Relaxed structures from a DFT study of the reaction Ga(CH3)3(g) → Ga(CH3)2* + CH3* (dissociative adsorption; Ga(CH3)2 goes to the Ge atom and CH3 to the Si atom) at the two atoms of one dimer (bare Si and bare Ge) on otherwise H-covered Si(001)-2×1

They can include metastable forms and reference structures, such as a clean host or a free molecule. Learned potentials proposed many of the starting structures, and made any amorphous part.

A slab (C3GaGeH55Si111), relaxed in r2SCAN+rVV10 with the first 64 atoms held:
171
Lattice="15.3748 0 0 0 15.3748 0 0 0 27.5" pbc="T T F"
H 1.922 0.789 6
H 5.766 0.789 6
H 9.609 0.789 6
H 13.453 0.789 6
H 1.922 3.055 6
H 5.766 3.055 6
H 9.609 3.055 6
H 13.453 3.055 6
H 1.922 4.633 6
H 5.766 4.633 6
H 9.609 4.633 6
H 13.453 4.633 6
H 1.922 6.899 6
H 5.766 6.899 6
H 9.609 6.899 6
H 13.453 6.899 6
H 1.922 8.476 6
H 5.766 8.476 6
H 9.609 8.476 6
H 13.453 8.476 6
H 1.922 10.742 6
H 5.766 10.742 6
H 9.609 10.742 6
H 13.453 10.742 6
H 1.922 12.32 6
H 5.766 12.32 6
H 9.609 12.32 6
H 13.453 12.32 6
H 1.922 14.586 6
H 5.766 14.586 6
H 9.609 14.586 6
H 13.453 14.586 6
Si 1.922 1.922 6.968
Si 5.766 1.922 6.968
Si 9.609 1.922 6.968
Si 13.453 1.922 6.968
Si 1.922 5.766 6.968
Si 5.766 5.766 6.968
Si 9.609 5.766 6.968
Si 13.453 5.766 6.968
Si 1.922 9.609 6.968
Si 5.766 9.609 6.968
Si 9.609 9.609 6.968
Si 13.453 9.609 6.968
Si 1.922 13.453 6.968
Si 5.766 13.453 6.968
Si 9.609 13.453 6.968
Si 13.453 13.453 6.968
Si 0 1.922 8.327
Si 3.844 1.922 8.327
Si 7.687 1.922 8.327
Si 11.531 1.922 8.327
Si 0 5.766 8.327
Si 3.844 5.766 8.327
Si 7.687 5.766 8.327
Si 11.531 5.766 8.327
Si 0 9.609 8.327
Si 3.844 9.609 8.327
Si 7.687 9.609 8.327
Si 11.531 9.609 8.327
Si 0 13.453 8.327
Si 3.844 13.453 8.327
Si 7.687 13.453 8.327
Si 11.531 13.453 8.327
Si 3.877 0 9.684
Si 7.655 0 9.682
Si 11.568 0 9.684
Si 15.344 0 9.682
Si 3.871 3.843 9.682
Si 7.651 3.843 9.68
Si 11.565 3.846 9.688
Si 15.339 3.844 9.685
Si 3.872 7.687 9.683
Si 7.662 7.687 9.686
Si 11.575 7.687 9.686
Si 15.342 7.687 9.686
Si 3.87 11.532 9.682
Si 7.65 11.532 9.68
Si 11.565 11.528 9.688
Si 15.339 11.531 9.685
Si 1.923 0 10.958
Si 9.61 0 10.953
Si 1.919 3.844 10.959
Si 9.601 3.841 10.955
Si 1.921 7.687 10.963
Si 9.62 7.687 10.96
Si 1.919 11.531 10.96
Si 9.601 11.534 10.955
Si 5.768 0 11.125
Si 13.458 0 11.125
Si 5.762 3.836 11.118
Si 13.455 3.848 11.133
Si 5.768 7.687 11.116
Si 13.46 7.688 11.139
Si 5.762 11.539 11.118
Si 13.455 11.526 11.133
Si 1.922 1.921 12.274
Si 9.612 1.919 12.27
Si 1.919 5.764 12.277
Si 9.651 5.767 12.281
Si 1.918 9.61 12.278
Si 9.65 9.608 12.28
Si 1.922 13.453 12.274
Si 9.612 13.455 12.27
Si 5.765 1.921 12.528
Si 13.46 1.921 12.526
Si 5.75 5.763 12.508
Si 13.457 5.765 12.545
Si 5.75 9.612 12.508
Si 13.457 9.609 12.545
Si 5.765 13.454 12.528
Si 13.459 13.454 12.526
Si 0.114 1.923 13.771
Si 3.735 1.921 13.767
Si 7.8 1.92 13.764
Si 11.427 1.919 13.76
Si 7.773 5.721 13.755
Si 0.116 5.767 13.783
Si 3.735 5.762 13.766
Si 11.436 5.791 13.801
Si 0.116 9.608 13.785
Si 3.735 9.613 13.766
Si 11.435 9.584 13.801
Si 7.773 9.654 13.755
Si 0.114 13.451 13.771
Si 3.735 13.454 13.766
Si 7.8 13.456 13.763
Si 11.427 13.456 13.76
Si 8.7 7.688 14.567
Si 0.72 0 14.989
Si 3.128 0 14.988
Si 8.413 0 14.988
Si 10.821 0 14.982
Si 0.722 3.841 14.999
Si 3.13 3.84 14.989
Si 8.442 3.829 14.99
Si 10.845 3.841 14.983
Si 0.736 7.686 15.002
Si 3.142 7.687 14.983
Si 0.723 11.534 14.999
Si 3.131 11.535 14.988
Si 8.441 11.547 14.989
Si 10.844 11.533 14.983
Ge 10.998 7.688 15.264
H 13.591 9.553 16.31
H 0.187 -0.001 16.383
H 3.668 0 16.379
H 7.875 -0.001 16.38
H 11.357 0 16.375
H 0.196 3.831 16.394
H 3.676 3.843 16.378
H 11.343 3.801 16.386
H 7.884 3.858 16.373
H 13.588 5.83 16.377
H 0.236 7.682 16.403
H 3.692 7.688 16.371
H 0.198 11.546 16.395
H 3.677 11.533 16.377
H 7.882 11.52 16.372
H 11.339 11.573 16.387
C 13.291 6.015 17.413
C 13.324 9.386 17.358
Ga 12.28 7.714 17.631
H 12.785 10.266 17.71
H 12.721 5.151 17.759
H 14.262 9.316 17.916
H 14.211 6.071 18.003
H 10.142 6.874 18.828
H 10.152 8.645 18.767
C 10.775 7.76 18.911
H 11.165 7.793 19.933

A slab (C3GaGeH55Si111), relaxed in r2SCAN+rVV10 with the first 64 atoms held:
171
Lattice="15.3748 0 0 0 15.3748 0 0 0 27.5" pbc="T T F"
H 1.922 0.789 6
H 5.766 0.789 6
H 9.609 0.789 6
H 13.453 0.789 6
H 1.922 3.055 6
H 5.766 3.055 6
H 9.609 3.055 6
H 13.453 3.055 6
H 1.922 4.633 6
H 5.766 4.633 6
H 9.609 4.633 6
H 13.453 4.633 6
H 1.922 6.899 6
H 5.766 6.899 6
H 9.609 6.899 6
H 13.453 6.899 6
H 1.922 8.476 6
H 5.766 8.476 6
H 9.609 8.476 6
H 13.453 8.476 6
H 1.922 10.742 6
H 5.766 10.742 6
H 9.609 10.742 6
H 13.453 10.742 6
H 1.922 12.32 6
H 5.766 12.32 6
H 9.609 12.32 6
H 13.453 12.32 6
H 1.922 14.586 6
H 5.766 14.586 6
H 9.609 14.586 6
H 13.453 14.586 6
Si 1.922 1.922 6.968
Si 5.766 1.922 6.968
Si 9.609 1.922 6.968
Si 13.453 1.922 6.968
Si 1.922 5.766 6.968
Si 5.766 5.766 6.968
Si 9.609 5.766 6.968
Si 13.453 5.766 6.968
Si 1.922 9.609 6.968
Si 5.766 9.609 6.968
Si 9.609 9.609 6.968
Si 13.453 9.609 6.968
Si 1.922 13.453 6.968
Si 5.766 13.453 6.968
Si 9.609 13.453 6.968
Si 13.453 13.453 6.968
Si 0 1.922 8.327
Si 3.844 1.922 8.327
Si 7.687 1.922 8.327
Si 11.531 1.922 8.327
Si 0 5.766 8.327
Si 3.844 5.766 8.327
Si 7.687 5.766 8.327
Si 11.531 5.766 8.327
Si 0 9.609 8.327
Si 3.844 9.609 8.327
Si 7.687 9.609 8.327
Si 11.531 9.609 8.327
Si 0 13.453 8.327
Si 3.844 13.453 8.327
Si 7.687 13.453 8.327
Si 11.531 13.453 8.327
Si 3.878 0 9.686
Si 7.654 0 9.683
Si 11.567 0 9.683
Si 15.345 0 9.682
Si 3.87 3.843 9.682
Si 7.649 3.843 9.68
Si 11.563 3.846 9.687
Si 15.339 3.844 9.685
Si 3.875 7.687 9.683
Si 7.662 7.687 9.688
Si 11.573 7.687 9.686
Si 15.342 7.687 9.685
Si 3.871 11.532 9.682
Si 7.65 11.532 9.68
Si 11.563 11.528 9.687
Si 15.34 11.531 9.684
Si 1.923 0.001 10.959
Si 9.61 -0.001 10.953
Si 1.918 3.844 10.96
Si 9.6 3.84 10.955
Si 1.922 7.687 10.96
Si 9.62 7.686 10.964
Si 1.919 11.532 10.959
Si 9.6 11.533 10.956
Si 5.768 -0.001 11.128
Si 13.458 0.001 11.122
Si 5.76 3.836 11.118
Si 13.453 3.848 11.132
Si 5.769 7.687 11.12
Si 13.458 7.686 11.135
Si 5.76 11.54 11.119
Si 13.454 11.529 11.13
Si 1.922 1.922 12.276
Si 9.613 1.919 12.269
Si 1.918 5.765 12.277
Si 9.649 5.763 12.284
Si 1.922 9.61 12.274
Si 9.652 9.607 12.285
Si 1.923 13.454 12.275
Si 9.612 13.455 12.271
Si 5.766 1.921 12.53
Si 13.457 1.921 12.525
Si 5.748 5.761 12.511
Si 13.452 5.765 12.542
Si 5.75 9.614 12.511
Si 13.456 9.61 12.536
Si 5.768 13.452 12.533
Si 13.458 13.456 12.523
Si 0.111 1.924 13.771
Si 3.734 1.922 13.769
Si 7.803 1.92 13.762
Si 11.426 1.922 13.76
Si 7.77 5.713 13.759
Si 0.111 5.768 13.777
Si 3.73 5.762 13.769
Si 11.435 5.792 13.805
Si 0.115 9.608 13.772
Si 3.732 9.612 13.77
Si 11.443 9.589 13.8
Si 7.771 9.659 13.758
Si 0.111 13.453 13.769
Si 3.735 13.454 13.769
Si 7.804 13.451 13.77
Si 11.428 13.459 13.757
Si 8.697 7.686 14.549
Si 0.718 0.001 14.989
Si 3.127 0.001 14.989
Si 8.414 0.001 14.988
Si 10.822 0.002 14.981
Si 0.716 3.844 14.996
Si 3.125 3.842 14.992
Si 8.44 3.824 14.999
Si 10.848 3.843 14.991
Si 0.726 7.689 14.996
Si 3.135 7.687 14.988
Si 0.718 11.531 14.99
Si 3.126 11.534 14.99
Si 8.453 11.544 15
Si 10.859 11.537 14.985
Ge 10.994 7.696 15.259
H 0.184 -0.001 16.382
H 3.665 0.001 16.382
H 7.877 0.003 16.381
H 11.36 0 16.373
H 0.182 3.841 16.389
H 3.668 3.845 16.382
H 7.865 3.838 16.374
H 11.37 3.804 16.387
H 0.204 7.693 16.392
H 3.684 7.687 16.377
H 0.183 11.532 16.384
H 3.667 11.532 16.382
H 7.894 11.515 16.383
H 11.383 11.572 16.38
H 13.002 5.703 17.286
H 9.559 5.333 17.533
H 8.587 6.796 17.775
H 13.701 7.203 17.912
Ga 11.119 7.389 17.913
C 12.883 6.491 18.034
C 9.489 6.265 18.097
H 10.086 9.765 18.114
H 11.848 9.858 18.264
C 10.968 9.267 18.524
H 12.992 6.023 19.018
H 9.349 5.995 19.148
H 10.871 9.277 19.614

A slab (C3GaGeH55Si111), relaxed in r2SCAN+rVV10 with the first 64 atoms held:
171
Lattice="15.3748 0 0 0 15.3748 0 0 0 27.5" pbc="T T F"
H 1.922 0.789 6
H 5.766 0.789 6
H 9.609 0.789 6
H 13.453 0.789 6
H 1.922 3.055 6
H 5.766 3.055 6
H 9.609 3.055 6
H 13.453 3.055 6
H 1.922 4.633 6
H 5.766 4.633 6
H 9.609 4.633 6
H 13.453 4.633 6
H 1.922 6.899 6
H 5.766 6.899 6
H 9.609 6.899 6
H 13.453 6.899 6
H 1.922 8.476 6
H 5.766 8.476 6
H 9.609 8.476 6
H 13.453 8.476 6
H 1.922 10.742 6
H 5.766 10.742 6
H 9.609 10.742 6
H 13.453 10.742 6
H 1.922 12.32 6
H 5.766 12.32 6
H 9.609 12.32 6
H 13.453 12.32 6
H 1.922 14.586 6
H 5.766 14.586 6
H 9.609 14.586 6
H 13.453 14.586 6
Si 1.922 1.922 6.968
Si 5.766 1.922 6.968
Si 9.609 1.922 6.968
Si 13.453 1.922 6.968
Si 1.922 5.766 6.968
Si 5.766 5.766 6.968
Si 9.609 5.766 6.968
Si 13.453 5.766 6.968
Si 1.922 9.609 6.968
Si 5.766 9.609 6.968
Si 9.609 9.609 6.968
Si 13.453 9.609 6.968
Si 1.922 13.453 6.968
Si 5.766 13.453 6.968
Si 9.609 13.453 6.968
Si 13.453 13.453 6.968
Si 0 1.922 8.327
Si 3.844 1.922 8.327
Si 7.687 1.922 8.327
Si 11.531 1.922 8.327
Si 0 5.766 8.327
Si 3.844 5.766 8.327
Si 7.687 5.766 8.327
Si 11.531 5.766 8.327
Si 0 9.609 8.327
Si 3.844 9.609 8.327
Si 7.687 9.609 8.327
Si 11.531 9.609 8.327
Si 0 13.453 8.327
Si 3.844 13.453 8.327
Si 7.687 13.453 8.327
Si 11.531 13.453 8.327
Si 3.872 0 9.681
Si 7.65 0 9.682
Si 11.565 0 9.683
Si 15.34 0 9.686
Si 3.879 3.844 9.684
Si 7.653 3.846 9.685
Si 11.569 3.843 9.681
Si 15.348 3.842 9.681
Si 3.876 7.687 9.685
Si 7.649 7.687 9.688
Si 11.556 7.687 9.689
Si 15.342 7.687 9.686
Si 3.879 11.53 9.684
Si 7.653 11.529 9.685
Si 11.569 11.531 9.681
Si 15.349 11.533 9.681
Si 9.608 0 10.949
Si 1.92 0 10.959
Si 1.925 3.843 10.96
Si 9.615 3.837 10.952
Si 1.922 7.687 10.961
Si 9.602 7.687 10.97
Si 1.925 11.531 10.96
Si 9.616 11.537 10.953
Si 5.759 0 11.119
Si 13.45 0 11.129
Si 5.765 3.848 11.13
Si 13.459 3.834 11.118
Si 5.76 7.688 11.134
Si 13.447 7.687 11.126
Si 5.765 11.527 11.13
Si 13.46 11.541 11.118
Si 1.92 1.922 12.275
Si 9.605 1.917 12.266
Si 1.924 5.765 12.276
Si 9.571 5.758 12.285
Si 1.924 9.61 12.276
Si 9.57 9.616 12.286
Si 1.92 13.453 12.275
Si 9.605 13.458 12.266
Si 5.758 1.919 12.52
Si 13.45 1.922 12.533
Si 5.765 5.766 12.539
Si 13.472 5.756 12.515
Si 5.765 9.609 12.539
Si 13.473 9.619 12.515
Si 5.759 13.456 12.52
Si 13.451 13.454 12.533
Si 0.109 1.922 13.77
Si 3.732 1.922 13.768
Si 7.789 1.92 13.751
Si 11.411 1.917 13.765
Si 11.447 5.674 13.752
Si 0.115 5.762 13.773
Si 3.732 5.768 13.774
Si 7.78 5.8 13.808
Si 0.116 9.613 13.773
Si 3.732 9.607 13.774
Si 7.78 9.575 13.809
Si 11.448 9.702 13.753
Si 0.109 13.453 13.77
Si 3.733 13.453 13.768
Si 7.79 13.455 13.751
Si 11.412 13.46 13.765
Ge 10.533 7.688 14.593
Si 0.717 0 14.99
Si 3.126 0 14.988
Si 8.392 0 14.976
Si 10.8 0.001 14.987
Si 0.72 3.84 14.993
Si 3.129 3.844 14.992
Si 8.357 3.839 14.987
Si 10.765 3.808 15.013
Si 0.713 7.687 14.991
Si 3.122 7.687 14.999
Si 0.72 11.535 14.993
Si 3.129 11.531 14.992
Si 8.358 11.536 14.987
Si 10.766 11.569 15.012
Si 8.221 7.688 15.185
H 0.18 0 16.383
H 3.662 0 16.381
H 7.851 -0.001 16.367
H 11.337 0.001 16.379
H 0.18 3.843 16.384
H 3.664 3.841 16.385
H 7.806 3.782 16.37
H 11.335 3.826 16.389
H 0.168 7.687 16.38
H 3.65 7.686 16.393
H 0.18 11.531 16.384
H 3.664 11.534 16.384
H 7.809 11.595 16.37
H 11.335 11.551 16.388
H 10.403 6.087 17.58
H 10.224 9.449 17.593
H 5.926 6.672 17.826
Ga 8.329 7.662 17.793
H 5.857 8.442 17.839
H 8.959 5.11 17.882
H 8.705 10.251 18.016
C 9.454 6.051 18.124
C 6.394 7.574 18.229
C 9.305 9.354 18.177
H 9.7 6.029 19.19
H 9.599 9.338 19.232
H 6.263 7.562 19.315
